Relaxed surfaces of SnO2 (P42/mnm)

Miller indices refer to the conventional cell with roughly a = 4.7 Å, c = 3.2 Å. A slab's termination, or an adsorbate's site, needn't be the most stable one. Unless it was free, the lattice is the bulk crystal's, which may come from another functional.

A (110) slab (28 O and 14 Sn atoms), relaxed in r2SCAN+rVV10 with the first 8 atoms held:
42
Lattice="3.1999 0 0 0 6.7149 0 0 0 37.0331" pbc="T T F"
O 0 0 16.463
O 0 3.357 17.212
Sn 0 0 18.517
O 1.6 1.304 18.517
Sn 1.6 3.357 18.517
O 1.6 5.411 18.517
O 0 3.357 19.821
O 0 0 20.57
O 0 0 7.086
Sn 1.6 0 8.252
O 1.6 2.111 8.304
O 1.6 4.603 8.304
Sn 0 3.357 8.564
O 0 0 9.704
O 0 3.357 10.549
Sn 0 0 11.738
O 1.6 1.318 11.803
O 1.6 5.397 11.803
Sn 1.6 3.357 11.876
O 0 3.357 13.141
O 0 0 13.828
Sn 1.6 0 15.138
O 1.6 2.055 15.162
Sn 0 3.357 15.183
O 1.6 4.66 15.162
Sn 0 3.357 21.85
Sn 1.6 0 21.895
O 1.6 2.055 21.871
O 1.6 4.66 21.871
O 0 0 23.205
O 0 3.357 23.892
O 1.6 1.318 25.23
Sn 1.6 3.357 25.157
O 1.6 5.397 25.23
Sn 0 0 25.295
O 0 3.357 26.484
O 0 0 27.329
Sn 0 3.357 28.469
O 1.6 2.111 28.729
O 1.6 4.603 28.729
Sn 1.6 0 28.781
O 0 0 29.947
